Relaxed structures from a DFT study of an O vacancy near the interface of monoclinic HfO2(001) on amorphous SiO2

They can include metastable forms and reference structures, such as a clean host or a free molecule. Learned potentials proposed many of the starting structures, and made any amorphous part.

A reaction's end (HHf50O177Si39, charge +1), relaxed in HSE06:
267
Lattice="11.4649 0 0 0.1224 11.5557 0 0 0 26.6217" pbc="T T T"
O 10.523 1.839 0.112
O 0.527 4.104 0.092
O 2.888 8.671 0.109
O 7.913 8.781 0.08
O 3.479 11.349 0.112
O 1.25 6.764 0.244
O 6.183 4.223 0.335
O 2.799 2.318 0.528
O 9.641 5.31 0.513
O 0.59 9.322 0.517
O 7.471 0.224 0.642
Hf 5.7 11.414 0.668
H 5.31 7.083 0.861
Hf 10.005 9.017 0.965
Hf 3.305 6.771 1.095
Hf 0.799 2.236 1.24
Hf 7.798 4.466 1.265
Hf 9.144 0.774 1.41
Hf 4.761 3.198 1.403
Hf 0.087 5.573 1.603
Hf 2.414 10.126 1.562
Hf 6.834 8.004 1.7
O 1.205 0.321 1.791
O 8.321 2.655 1.813
O 3.682 4.92 1.802
O 5.838 9.688 1.86
O 10.628 7.36 2.016
O 5.476 1.441 2.366
O 7.713 6.168 2.429
O 10.131 10.662 2.407
O 0.903 3.791 2.563
O 3.271 8.362 2.58
O 10.831 1.738 2.744
O 8.567 8.654 2.698
O 6.324 3.991 2.837
O 1.736 6.277 2.76
O 3.873 10.95 2.795
O 3.546 2.848 3.224
O 10.306 5.109 3.216
O 8.158 0.543 3.287
O 1.255 9.741 3.278
O 5.832 7.54 3.415
Hf 0.219 -0.001 3.673
Hf 7.156 2.267 3.702
Hf 2.626 4.596 3.722
Hf 9.489 6.967 3.724
Hf 4.83 9.344 3.761
Hf 3.975 1.051 4.044
Hf 8.667 10.297 4.114
Hf 10.86 3.336 4.179
Hf 6.308 5.66 4.183
Hf 1.761 7.941 4.156
O 1.942 0.783 4.417
O 8.859 3.03 4.511
O 4.322 5.359 4.501
O 6.652 9.999 4.451
O 11.226 7.537 4.565
O 5.867 1.308 5.038
O 1.311 3.629 5.111
O 8.21 5.928 5.097
O 10.547 10.552 5.052
O 3.641 8.251 5.158
O 11.158 1.466 5.34
O 6.609 3.777 5.392
O 2.065 6.072 5.394
O 8.958 8.378 5.357
O 4.384 10.718 5.353
O 3.6 2.047 5.9
O 1.36 8.965 5.921
O 8.278 11.291 5.917
O 10.497 4.386 5.95
O 5.951 6.609 6.023
Hf 1.6 1.731 6.302
Hf 6.28 10.953 6.308
Hf 8.483 4.047 6.36
Hf 3.926 6.35 6.387
Hf 10.848 8.614 6.357
Hf 9.904 0.413 6.727
Hf 5.321 2.749 6.734
Hf 0.773 5.06 6.804
Hf 7.694 7.343 6.798
Hf 3.109 9.652 6.763
O 2.142 11.439 7.044
O 8.971 2.229 7.133
O 6.72 9.12 7.103
O 4.378 4.535 7.151
O 11.319 6.853 7.237
O 10.878 10.267 7.646
O 6.204 1.038 7.658
O 1.651 3.345 7.715
O 8.567 5.649 7.758
O 4 7.949 7.765
O 0.103 1.278 7.949
O 4.785 10.507 7.933
O 7.023 3.612 7.997
O 2.447 5.906 8.031
O 9.352 8.185 8.023
O 8.823 0.071 8.514
O 4.279 2.426 8.537
O 2.008 9.294 8.507
O 11.153 4.699 8.612
O 6.662 7.024 8.666
Hf 7.911 1.863 8.915
Hf 1.088 11.107 8.887
Hf 3.325 4.202 8.985
Hf 5.667 8.799 8.951
Hf 10.229 6.505 9.076
Hf 4.698 0.59 9.297
Hf 0.157 2.887 9.385
Hf 7.096 5.199 9.448
Hf 9.375 9.819 9.371
Hf 2.489 7.547 9.467
O 2.703 0.254 9.666
O 7.388 9.528 9.73
O 9.636 2.429 9.869
O 5.094 4.883 9.866
O 0.527 7.089 9.925
O 11.256 10.131 10.202
O 6.585 0.841 10.256
O 2.021 3.178 10.307
O 8.964 5.368 10.386
O 4.429 7.733 10.388
O 0.464 0.989 10.55
O 7.338 3.285 10.534
O 5.137 10.225 10.515
O 2.835 5.6 10.634
O 9.693 7.913 10.719
O 4.314 1.618 11.067
O 2.112 8.822 11.107
O 8.968 10.947 11.134
O 11.25 3.862 11.25
Hf 2.317 1.207 11.537
O 6.716 6.111 11.508
Hf 9.215 3.616 11.594
Hf 4.709 5.914 11.637
Hf 7.059 10.457 11.611
Hf 0.113 8.241 11.717
Hf 6.125 2.195 11.803
Hf 10.753 11.528 11.839
Hf 3.855 9.46 11.907
Hf 1.551 4.589 12.039
O 3.017 11.131 12.337
Hf 8.402 7.026 12.4
O 7.517 8.755 12.373
O 5.007 3.856 12.491
O 1.46 6.862 12.576
O 11.007 9.826 12.705
O 9.632 1.649 12.794
O 2.541 2.888 12.85
O 7.205 0.668 12.879
O 7.611 3.066 13.043
O 4.006 7.691 12.992
O 9.34 4.943 13.08
O 5.452 10.511 13.086
O 0.69 0.644 13.152
O 10.476 7.064 13.17
O 3.28 5.379 13.272
O 4.778 1.601 13.598
Si 3.995 3.11 13.55
O 0.459 4.769 13.647
Si 2.715 6.873 13.593
Si 8.246 1.701 13.651
Si 10.577 5.576 13.936
Si 5.031 0.055 14.241
O 1.6 9.818 14.265
O 8.057 6.923 14.366
Si 0.822 11.276 14.471
O 3.898 3.522 15.061
O 2.306 7.404 15.064
O 10.78 11.009 15.055
O 3.916 11.057 15.072
O 8.197 1.679 15.27
O 6.135 0.256 15.386
O 10.399 5.378 15.531
Si 1.614 8.796 15.537
O 8.966 9.089 15.553
O 1.506 0.401 15.719
Si 8.215 7.653 15.779
O 11.534 8.638 15.953
Si 10.35 9.759 16.008
Si 6.889 1.39 16.239
Si 2.895 11.124 16.305
O 6.001 2.744 16.438
O 6.76 7.868 16.421
Si 4.608 3.587 16.497
O 2.454 9.596 16.677
O 4.777 5.16 16.794
O 9.008 6.867 16.98
Si 10.241 5.833 17.071
O 3.53 2.968 17.514
O 10.229 10.306 17.504
O 3.407 0.323 17.568
O 0.128 6.561 17.574
O 4.561 7.716 17.647
O 7.206 0.78 17.698
Si 6.066 8.328 17.787
Si 4.183 6.16 17.927
O 6.303 9.913 17.878
O 2.602 6.001 18.098
O 10.013 4.653 18.199
Si 3.071 1.693 18.371
O 1.497 1.71 18.693
Si 7.031 11.088 18.717
Si 1.188 6.36 18.766
Si 10.06 10.579 19.07
O 6.627 7.71 19.191
O 4.932 5.689 19.277
O 10.741 0.367 19.437
O 8.465 10.688 19.371
O 1.32 7.701 19.638
O 3.967 1.731 19.695
Si 10.708 4.362 19.666
O 0.65 5.162 19.707
Si 0.382 1.46 19.842
O 10.746 9.383 19.927
O 5.959 11.405 19.88
O 11.012 2.822 19.994
Si 6.113 6.451 20.057
O 7.35 5.463 20.308
Si 0.724 8.91 20.495
O 1.823 10.11 20.458
Si 4.816 0.795 20.686
O 9.779 4.857 20.896
O 1.182 0.99 21.194
O 5.813 1.737 21.524
Si 8.318 5.025 21.519
O 5.457 6.838 21.501
Si 2.201 11.233 21.575
O 3.803 11.545 21.554
O 5.183 4.212 22.022
O 7.726 3.623 22.137
O 0.547 8.478 22.055
Si 6.232 3.024 22.372
Si 5.041 5.723 22.592
O 8.322 6.217 22.647
O 1.723 10.61 23.02
O 3.589 5.901 23.224
Si 0.758 9.337 23.4
O 6.08 2.493 23.907
O 6.053 5.831 23.85
Si 7.43 6.63 23.941
O 10.795 9.817 23.97
O 7.122 8.188 24.211
O 10.16 0.714 24.348
O 11.333 2.99 24.434
O 1.784 4.761 24.497
O 8.297 10.423 24.501
O 3.561 1.456 24.613
O 1.352 8.413 24.595
Si 3.307 5.228 24.674
O 10.746 5.494 24.766
Si 9.824 10.777 24.801
Si 4.844 2.447 24.916
O 4.19 3.907 24.999
Si 0.382 4.373 25.095
Si 11.134 1.618 25.216
O 8.183 6.072 25.268
Si 7.279 9.416 25.266
O 1.157 1.068 25.7
O 5.956 10.201 25.708
Si 9.709 6.22 25.757
O 3.607 6.223 25.867
Si 2.789 1.115 25.995
O 10.197 7.713 26.019
Si 1.395 8.257 26.188
O 5.261 1.846 26.387
O 9.971 10.76 26.425

A reaction's end (HHf50O177Si39, charge +1), relaxed in HSE06:
267
Lattice="11.4649 0 0 0.1224 11.5557 0 0 0 26.6217" pbc="T T T"
O 10.507 1.833 0.1
O 0.52 4.056 0.091
O 1.1 6.684 0.122
O 2.894 8.584 0.148
O 7.894 8.799 0.101
O 3.474 11.321 0.109
O 6.202 4.345 0.218
O 2.794 2.293 0.542
O 9.656 5.311 0.506
O 0.605 9.278 0.525
O 7.454 0.255 0.629
Hf 5.696 11.394 0.664
Hf 9.996 8.999 0.979
Hf 3.757 6.863 1.051
Hf 0.774 2.225 1.246
Hf 7.891 4.523 1.269
Hf 9.143 0.768 1.395
Hf 4.656 3.164 1.469
Hf 0.172 5.595 1.589
Hf 2.394 10.085 1.574
Hf 6.756 7.976 1.658
O 1.197 0.305 1.785
O 8.329 2.699 1.772
O 3.706 4.965 1.798
O 5.822 9.696 1.853
O 10.636 7.346 2
O 5.44 1.433 2.377
O 7.738 6.157 2.443
O 10.127 10.679 2.401
O 0.925 3.769 2.562
O 3.284 8.348 2.604
O 10.813 1.739 2.735
O 6.307 3.987 2.736
O 8.611 8.649 2.71
O 3.851 10.941 2.805
O 1.657 6.259 2.86
O 3.526 2.852 3.203
O 10.285 5.091 3.181
O 8.144 0.558 3.266
O 1.245 9.733 3.281
O 5.88 7.568 3.454
Hf 7.142 2.276 3.681
Hf 2.599 4.635 3.736
Hf 9.497 6.971 3.711
Hf 0.332 11.553 3.668
Hf 4.829 9.348 3.772
Hf 3.963 1.033 4.055
Hf 8.664 10.289 4.096
Hf 10.851 3.356 4.161
Hf 6.303 5.662 4.17
Hf 1.76 7.931 4.161
O 1.932 0.789 4.413
O 6.648 10.028 4.443
O 8.845 3.036 4.489
O 4.321 5.368 4.493
O 11.222 7.543 4.574
O 5.863 1.321 5.03
O 10.542 10.553 5.045
O 1.301 3.646 5.112
O 8.207 5.928 5.092
O 3.648 8.258 5.173
O 11.152 1.471 5.333
O 6.595 3.783 5.349
O 2.078 6.076 5.424
O 8.951 8.384 5.365
O 4.38 10.733 5.355
O 3.59 2.059 5.888
O 10.489 4.392 5.941
O 1.358 8.966 5.929
O 8.278 11.295 5.91
O 5.955 6.597 6.02
Hf 1.587 1.738 6.298
Hf 8.475 4.056 6.34
Hf 6.288 10.959 6.305
Hf 3.934 6.356 6.396
Hf 10.843 8.619 6.356
Hf 9.899 0.418 6.717
Hf 5.316 2.753 6.723
Hf 0.767 5.065 6.808
Hf 7.695 7.346 6.789
Hf 3.104 9.656 6.767
O 2.139 11.448 7.042
O 8.964 2.236 7.12
O 4.376 4.536 7.149
O 6.712 9.121 7.095
O 11.317 6.857 7.24
O 10.874 10.275 7.643
O 6.202 1.045 7.65
O 1.647 3.349 7.715
O 8.566 5.651 7.752
O 3.998 7.953 7.773
O 0.098 1.285 7.946
O 4.785 10.511 7.933
O 7.014 3.62 7.975
O 2.448 5.907 8.042
O 9.35 8.189 8.026
O 8.818 0.078 8.509
O 4.274 2.426 8.527
O 2.008 9.301 8.512
O 11.149 4.703 8.611
O 6.659 7.028 8.663
Hf 7.908 1.87 8.902
Hf 5.666 8.803 8.949
Hf 1.084 11.113 8.885
Hf 3.323 4.204 8.985
Hf 10.227 6.511 9.075
Hf 4.695 0.594 9.292
Hf 0.155 2.89 9.384
Hf 7.095 5.203 9.437
Hf 9.374 9.828 9.367
Hf 2.488 7.549 9.47
O 2.701 0.259 9.666
O 7.388 9.532 9.728
O 9.633 2.434 9.861
O 5.094 4.887 9.862
O 0.525 7.092 9.927
O 6.583 0.845 10.248
O 11.254 10.136 10.201
O 2.02 3.181 10.309
O 8.962 5.368 10.379
O 4.429 7.737 10.39
O 7.333 3.29 10.522
O 5.136 10.229 10.514
O 0.463 0.993 10.551
O 2.836 5.602 10.638
O 9.691 7.913 10.723
O 4.313 1.622 11.064
O 2.111 8.823 11.111
O 8.967 10.951 11.132
O 11.249 3.866 11.249
Hf 2.317 1.211 11.538
O 6.718 6.116 11.505
Hf 9.213 3.622 11.586
Hf 4.711 5.918 11.634
Hf 7.058 10.46 11.607
Hf 0.111 8.241 11.719
Hf 6.125 2.199 11.795
Hf 10.753 11.53 11.839
Hf 3.855 9.462 11.906
Hf 1.551 4.59 12.04
O 3.016 11.134 12.337
Hf 8.402 7.032 12.402
O 7.517 8.76 12.375
O 5.009 3.859 12.486
O 1.46 6.861 12.578
O 11.005 9.828 12.706
O 9.631 1.65 12.79
O 7.202 0.672 12.873
O 2.543 2.891 12.855
O 7.612 3.069 13.034
O 4.007 7.692 12.991
O 9.34 4.945 13.079
O 5.451 10.513 13.085
O 0.686 0.642 13.158
O 10.476 7.066 13.175
O 3.283 5.379 13.271
O 4.779 1.606 13.599
Si 8.245 1.704 13.644
Si 4 3.117 13.551
O 0.459 4.768 13.648
Si 2.717 6.873 13.591
Si 10.577 5.576 13.937
Si 5.031 0.057 14.239
O 1.601 9.814 14.266
O 8.057 6.925 14.37
Si 0.821 11.271 14.475
O 3.923 3.541 15.061
O 2.312 7.399 15.065
O 10.782 11 15.066
O 3.918 11.06 15.074
O 8.198 1.679 15.264
O 6.137 0.252 15.383
O 10.405 5.377 15.534
Si 1.618 8.79 15.536
O 8.967 9.083 15.574
O 1.507 0.395 15.724
Si 8.216 7.646 15.787
O 11.539 8.625 15.952
Si 10.357 9.749 16.018
Si 6.896 1.382 16.237
Si 2.897 11.118 16.307
O 6.761 7.854 16.432
O 6.007 2.733 16.451
Si 4.618 3.58 16.505
O 2.459 9.588 16.677
O 4.793 5.147 16.833
O 9.006 6.853 16.988
Si 10.243 5.825 17.075
O 3.529 2.953 17.506
O 10.251 10.287 17.519
O 3.409 0.309 17.575
O 0.125 6.559 17.588
O 7.221 0.763 17.692
O 4.565 7.706 17.669
Si 6.073 8.313 17.8
O 6.313 9.896 17.894
Si 4.182 6.152 17.952
O 2.6 5.994 18.104
O 10.019 4.641 18.202
Si 3.08 1.682 18.374
O 1.508 1.702 18.705
Si 7.046 11.078 18.718
Si 1.187 6.354 18.777
Si 10.074 10.565 19.083
O 6.638 7.688 19.203
O 4.911 5.694 19.32
O 10.754 0.353 19.45
O 8.478 10.678 19.375
O 3.986 1.727 19.694
Si 10.712 4.349 19.669
O 0.651 5.153 19.716
O 1.324 7.69 19.656
Si 0.392 1.45 19.852
O 10.753 9.371 19.95
O 5.978 11.404 19.882
O 11.018 2.81 19.999
Si 6.121 6.435 20.075
O 7.346 5.426 20.311
Si 0.733 8.9 20.516
O 1.829 10.102 20.467
Si 4.826 0.784 20.686
O 9.779 4.841 20.901
O 1.193 0.984 21.205
O 5.817 1.717 21.546
Si 8.319 5.001 21.523
O 5.5 6.823 21.537
Si 2.211 11.224 21.583
O 3.813 11.536 21.551
O 5.198 4.193 22.042
O 0.569 8.472 22.077
O 7.735 3.601 22.156
Si 6.241 3.001 22.388
Si 5.056 5.703 22.609
O 8.308 6.198 22.647
O 1.746 10.606 23.031
O 3.593 5.877 23.214
Si 0.788 9.33 23.426
O 6.076 2.485 23.932
O 6.055 5.8 23.893
Si 7.437 6.616 23.951
O 10.824 9.812 23.99
O 7.127 8.168 24.224
O 10.155 0.702 24.345
O 11.338 2.984 24.425
O 1.792 4.746 24.516
O 8.312 10.396 24.502
O 3.558 1.446 24.638
O 1.396 8.417 24.616
Si 3.303 5.227 24.672
O 10.742 5.48 24.757
Si 9.836 10.761 24.812
Si 4.833 2.429 24.935
O 4.216 3.915 25.023
Si 0.379 4.365 25.107
Si 11.126 1.615 25.208
O 8.184 6.022 25.269
Si 7.284 9.406 25.277
O 1.148 1.057 25.698
Si 9.721 6.226 25.749
O 5.959 10.214 25.687
O 3.683 6.234 25.835
Si 2.768 1.086 26.009
H 5.946 4.784 26.019
O 10.121 7.741 25.986
Si 1.398 8.177 26.208
O 5.265 1.896 26.424
O 9.972 10.758 26.437
